Relaxed structures: ScInBiO2

Biaxial strain was applied to ScInBiO2 in the (001) plane. Positive strain is tensile. The atoms and the rest of the lattice relaxed, so that the only stress is the imposed one.

ScInBiO2 (I4mm), relaxed in PBEsol (our DFT code):
{"group": "I4mm", "cell": {"a": 3.715, "c": 12.982}, "sites": [["Bi", "2a", 0, 0, 0.0054], ["In", "2a", 0, 0, 0.6619], ["O", "4b", 0, 0.5, 0.2557], ["Sc", "2a", 0, 0, 0.3213]]}

ScInBiO2 (I4mm), relaxed in rMS-RPBEl (VASP):
{"group": "I4mm", "cell": {"a": 3.769, "c": 13.206}, "sites": [["Bi", "2a", 0, 0, 0.0074], ["In", "2a", 0, 0, 0.6622], ["O", "4b", 0, 0.5, 0.255], ["Sc", "2a", 0, 0, 0.3205]]}

ScInBiO2 (I4mm), relaxed in HSE06 (our DFT code):
{"group": "I4mm", "cell": {"a": 3.727, "c": 13.156}, "sites": [["Bi", "2a", 0, 0, 0.0076], ["In", "2a", 0, 0, 0.6637], ["O", "4b", 0, 0.5, 0.2549], ["Sc", "2a", 0, 0, 0.319]]}

ScInBiO2 (I4mm), -2.4% biaxial strain in the (001) plane, relaxed in r2SCAN (our DFT code):
{"group": "I4mm", "cell": {"a": 3.642, "c": 13.315}, "sites": [["Bi", "2a", 0, 0, 0.0054], ["In", "2a", 0, 0, 0.6625], ["O", "4b", 0, 0.5, 0.2546], ["Sc", "2a", 0, 0, 0.3229]]}

ScInBiO2 (I4mm), -2.4% biaxial strain in the (001) plane, relaxed in PBEsol (our DFT code):
{"group": "I4mm", "cell": {"a": 3.626, "c": 13.197}, "sites": [["Bi", "2a", 0, 0, 0.0044], ["In", "2a", 0, 0, 0.6612], ["O", "4b", 0, 0.5, 0.2552], ["Sc", "2a", 0, 0, 0.3239]]}

ScInBiO2 (I4mm), -2.4% biaxial strain in the (001) plane, relaxed in rMS-RPBEl (VASP):
{"group": "I4mm", "cell": {"a": 3.678, "c": 13.389}, "sites": [["Bi", "2a", 0, 0, 0.0061], ["In", "2a", 0, 0, 0.6616], ["O", "4b", 0, 0.5, 0.2545], ["Sc", "2a", 0, 0, 0.3234]]}

ScInBiO2 (I4mm), -2.4% biaxial strain in the (001) plane, relaxed in HSE06 (our DFT code):
{"group": "I4mm", "cell": {"a": 3.637, "c": 13.326}, "sites": [["Bi", "2a", 0, 0, 0.0064], ["In", "2a", 0, 0, 0.6628], ["O", "4b", 0, 0.5, 0.2545], ["Sc", "2a", 0, 0, 0.3219]]}

ScInBiO2 (I4mm), -1.2% biaxial strain in the (001) plane, relaxed in r2SCAN (our DFT code):
{"group": "I4mm", "cell": {"a": 3.687, "c": 13.222}, "sites": [["Bi", "2a", 0, 0, 0.0059], ["In", "2a", 0, 0, 0.663], ["O", "4b", 0, 0.5, 0.2548], ["Sc", "2a", 0, 0, 0.3216]]}

ScInBiO2 (I4mm), -1.2% biaxial strain in the (001) plane, relaxed in PBEsol (our DFT code):
{"group": "I4mm", "cell": {"a": 3.67, "c": 13.089}, "sites": [["Bi", "2a", 0, 0, 0.0049], ["In", "2a", 0, 0, 0.6616], ["O", "4b", 0, 0.5, 0.2554], ["Sc", "2a", 0, 0, 0.3226]]}

ScInBiO2 (I4mm), -1.2% biaxial strain in the (001) plane, relaxed in rMS-RPBEl (VASP):
{"group": "I4mm", "cell": {"a": 3.723, "c": 13.294}, "sites": [["Bi", "2a", 0, 0, 0.0067], ["In", "2a", 0, 0, 0.6619], ["O", "4b", 0, 0.5, 0.2547], ["Sc", "2a", 0, 0, 0.322]]}

ScInBiO2 (I4mm), -1.2% biaxial strain in the (001) plane, relaxed in HSE06 (our DFT code):
{"group": "I4mm", "cell": {"a": 3.682, "c": 13.241}, "sites": [["Bi", "2a", 0, 0, 0.0069], ["In", "2a", 0, 0, 0.6632], ["O", "4b", 0, 0.5, 0.2547], ["Sc", "2a", 0, 0, 0.3205]]}

ScInBiO2 (I4mm), +1.2% biaxial strain in the (001) plane, relaxed in r2SCAN (our DFT code):
{"group": "I4mm", "cell": {"a": 3.777, "c": 13.036}, "sites": [["Bi", "2a", 0, 0, 0.0072], ["In", "2a", 0, 0, 0.6638], ["O", "4b", 0, 0.5, 0.2552], ["Sc", "2a", 0, 0, 0.3186]]}

ScInBiO2 (I4mm), +1.2% biaxial strain in the (001) plane, relaxed in PBEsol (our DFT code):
{"group": "I4mm", "cell": {"a": 3.76, "c": 12.872}, "sites": [["Bi", "2a", 0, 0, 0.0061], ["In", "2a", 0, 0, 0.6622], ["O", "4b", 0, 0.5, 0.256], ["Sc", "2a", 0, 0, 0.3197]]}

ScInBiO2 (I4mm), +1.2% biaxial strain in the (001) plane, relaxed in rMS-RPBEl (VASP):
{"group": "I4mm", "cell": {"a": 3.814, "c": 13.115}, "sites": [["Bi", "2a", 0, 0, 0.0083], ["In", "2a", 0, 0, 0.6624], ["O", "4b", 0, 0.5, 0.2553], ["Sc", "2a", 0, 0, 0.3188]]}

ScInBiO2 (I4mm), +1.2% biaxial strain in the (001) plane, relaxed in HSE06 (our DFT code):
{"group": "I4mm", "cell": {"a": 3.772, "c": 13.074}, "sites": [["Bi", "2a", 0, 0, 0.0083], ["In", "2a", 0, 0, 0.6642], ["O", "4b", 0, 0.5, 0.2552], ["Sc", "2a", 0, 0, 0.3172]]}

ScInBiO2 (I4mm), +2.4% biaxial strain in the (001) plane, relaxed in r2SCAN (our DFT code) (doubtful):
{"group": "I4mm", "cell": {"a": 3.821, "c": 12.945}, "sites": [["Bi", "2a", 0, 0, 0.0081], ["In", "2a", 0, 0, 0.6642], ["O", "4b", 0, 0.5, 0.2555], ["Sc", "2a", 0, 0, 0.3167]]}

ScInBiO2 (I4mm), +2.4% biaxial strain in the (001) plane, relaxed in PBEsol (our DFT code):
{"group": "I4mm", "cell": {"a": 3.804, "c": 12.763}, "sites": [["Bi", "2a", 0, 0, 0.0069], ["In", "2a", 0, 0, 0.6625], ["O", "4b", 0, 0.5, 0.2563], ["Sc", "2a", 0, 0, 0.3179]]}

ScInBiO2 (I4mm), +2.4% biaxial strain in the (001) plane, relaxed in rMS-RPBEl (VASP):
{"group": "I4mm", "cell": {"a": 3.859, "c": 13.019}, "sites": [["Bi", "2a", 0, 0, 0.0092], ["In", "2a", 0, 0, 0.6625], ["O", "4b", 0, 0.5, 0.2557], ["Sc", "2a", 0, 0, 0.3169]]}

ScInBiO2 (I4mm), +2.4% biaxial strain in the (001) plane, relaxed in HSE06 (our DFT code):
{"group": "I4mm", "cell": {"a": 3.816, "c": 12.996}, "sites": [["Bi", "2a", 0, 0, 0.0093], ["In", "2a", 0, 0, 0.6646], ["O", "4b", 0, 0.5, 0.2555], ["Sc", "2a", 0, 0, 0.315]]}

ScInBiO2 (I4mm), +2.4% biaxial strain in the (001) plane, other dimensions held, relaxed in r2SCAN (our DFT code):
{"group": "I4mm", "cell": {"a": 3.821, "c": 13.13}, "sites": [["Bi", "2a", 0, 0, 0.009], ["In", "2a", 0, 0, 0.6647], ["O", "4b", 0, 0.5, 0.2554], ["Sc", "2a", 0, 0, 0.3156]]}

ScInBiO2 (I4mm), +2.4% biaxial strain in the (001) plane, other dimensions held, relaxed in PBEsol (our DFT code):
{"group": "I4mm", "cell": {"a": 3.804, "c": 12.983}, "sites": [["Bi", "2a", 0, 0, 0.0078], ["In", "2a", 0, 0, 0.6633], ["O", "4b", 0, 0.5, 0.2561], ["Sc", "2a", 0, 0, 0.3167]]}

ScInBiO2 (I4mm), +2.4% biaxial strain in the (001) plane, other dimensions held, relaxed in rMS-RPBEl (VASP):
{"group": "I4mm", "cell": {"a": 3.859, "c": 13.208}, "sites": [["Bi", "2a", 0, 0, 0.0101], ["In", "2a", 0, 0, 0.663], ["O", "4b", 0, 0.5, 0.2555], ["Sc", "2a", 0, 0, 0.3159]]}

ScInBiO2 (I4mm), +2.4% biaxial strain in the (001) plane, other dimensions held, relaxed in HSE06 (our DFT code):
{"group": "I4mm", "cell": {"a": 3.816, "c": 13.159}, "sites": [["Bi", "2a", 0, 0, 0.0101], ["In", "2a", 0, 0, 0.665], ["O", "4b", 0, 0.5, 0.2554], ["Sc", "2a", 0, 0, 0.3141]]}
